Relaxed structures: I4/mmm TiAl3(112) on Pm-3m TbZn(110)

2 cells of TiAl3(112) on 3 of TbZn(110), with [11-1] along [1-10]; the film is strained by −0.8% and −1.4% in the plane and +0.3% along its normal. The learned potential PET-MAD placed the film on the substrate, for up to three pairs of terminations. DFT then relaxed up to 6 Å on each side of the interface, with the rest of the substrate held and the rest of the film rigid, and the same atoms of each slab alone.

The interface (36 Al, 15 Tb, 12 Ti and 15 Zn atoms), relaxed in r2SCAN+rVV10:
78
Lattice="0 5.0151 0 -10.6387 0 0 0 0 38.4" pbc="T T F"
Tb -7.095 5.01 7.21
Tb -3.549 5.01 7.21
Tb -0.003 5.01 7.21
Zn -8.868 2.501 7.273
Zn -5.322 2.501 7.273
Zn -1.775 2.501 7.273
Zn -8.862 0 9.659
Zn -5.316 0 9.659
Zn -1.769 0 9.659
Tb -10.637 2.504 9.717
Tb -7.09 2.504 9.717
Tb -3.544 2.504 9.717
Tb -7.093 0 12.21
Tb -3.546 0 12.21
Tb 0 0 12.21
Zn -8.866 2.508 12.21
Zn -5.319 2.508 12.21
Zn -1.773 2.508 12.21
Zn -8.899 0.011 14.618
Zn -5.285 0.012 14.617
Zn -1.772 0.011 14.66
Tb -7.091 2.502 14.671
Tb -10.635 2.523 14.77
Tb -3.547 2.523 14.77
Tb -7.09 5.006 16.995
Tb -10.598 0.065 17.18
Tb -3.588 0.068 17.177
Zn -8.711 2.523 17.359
Zn -5.467 2.523 17.358
Zn -1.777 2.476 17.494
Al -8.461 0.962 19.634
Al -5.699 0.962 19.632
Al -7.08 3.438 19.553
Ti -9.743 3.466 19.745
Ti -4.415 3.464 19.742
Al -1.76 3.754 19.702
Al -3.069 1.133 19.852
Al -0.447 1.132 19.859
Al -9.727 2.109 22.039
Ti -7.079 2.102 21.95
Al -4.429 2.108 22.037
Ti -1.759 2.137 22.02
Al -8.396 4.606 21.979
Al -5.762 4.606 21.978
Al -3.095 4.607 22.049
Al -0.424 4.607 22.053
Ti -9.738 0.683 24.308
Al -7.081 0.685 24.307
Ti -4.419 0.683 24.308
Al -1.762 0.685 24.307
Al -8.408 3.192 24.31
Al -5.744 3.191 24.31
Al -3.088 3.192 24.31
Al -0.425 3.191 24.31
Al -8.404 1.762 26.598
Al -5.748 1.763 26.599
Al -3.084 1.762 26.598
Al -0.429 1.763 26.599
Al -9.741 4.271 26.595
Ti -7.078 4.269 26.596
Al -4.422 4.271 26.595
Ti -1.759 4.269 26.596
Al -7.077 2.855 28.847
Al -1.757 2.855 28.847
Al -8.407 0.324 28.883
Al -5.746 0.324 28.885
Al -3.088 0.324 28.883
Al -0.426 0.324 28.885
Ti -9.735 2.823 28.907
Ti -4.415 2.823 28.907
Ti -7.076 1.42 31.104
Ti -1.757 1.42 31.104
Al -9.734 1.244 31.216
Al -4.415 1.244 31.216
Al -8.373 3.866 31.166
Al -5.778 3.864 31.169
Al -3.054 3.866 31.166
Al -0.459 3.864 31.169

The strained slab of I4/mmm TiAl3(112) alone (36 Al and 12 Ti atoms), relaxed in r2SCAN+rVV10:
48
Lattice="0 5.0151 0 -10.6387 0 0 0 0 25.6" pbc="T T F"
Al -7.076 3.639 6.945
Al -1.756 3.639 6.945
Al -8.447 1.03 7.059
Al -5.704 1.031 7.059
Al -3.128 1.03 7.059
Al -0.385 1.031 7.059
Ti -9.735 3.497 7.158
Ti -4.416 3.497 7.158
Ti -7.076 2.104 9.317
Ti -1.756 2.104 9.317
Al -9.736 2.072 9.394
Al -4.416 2.072 9.394
Al -8.404 4.602 9.354
Al -5.748 4.602 9.354
Al -3.085 4.602 9.354
Al -0.429 4.602 9.354
Ti -9.736 0.671 11.657
Al -7.08 0.673 11.656
Ti -4.417 0.671 11.657
Al -1.76 0.673 11.656
Al -8.406 3.18 11.659
Al -5.742 3.179 11.658
Al -3.086 3.18 11.659
Al -0.423 3.179 11.658
Al -8.402 1.75 13.946
Al -3.083 1.75 13.946
Al -5.746 1.751 13.947
Al -0.427 1.751 13.947
Al -9.739 4.259 13.944
Ti -7.077 4.257 13.945
Al -4.42 4.259 13.944
Ti -1.757 4.257 13.945
Al -8.405 0.312 16.232
Al -5.744 0.312 16.234
Al -3.086 0.312 16.232
Al -0.425 0.312 16.234
Al -7.075 2.843 16.195
Al -1.755 2.843 16.195
Ti -9.733 2.811 16.255
Ti -4.413 2.811 16.255
Ti -7.074 1.408 18.452
Ti -1.755 1.408 18.452
Al -8.371 3.854 18.514
Al -5.776 3.852 18.518
Al -3.052 3.854 18.514
Al -0.457 3.852 18.518
Al -9.732 1.232 18.565
Al -4.413 1.232 18.565
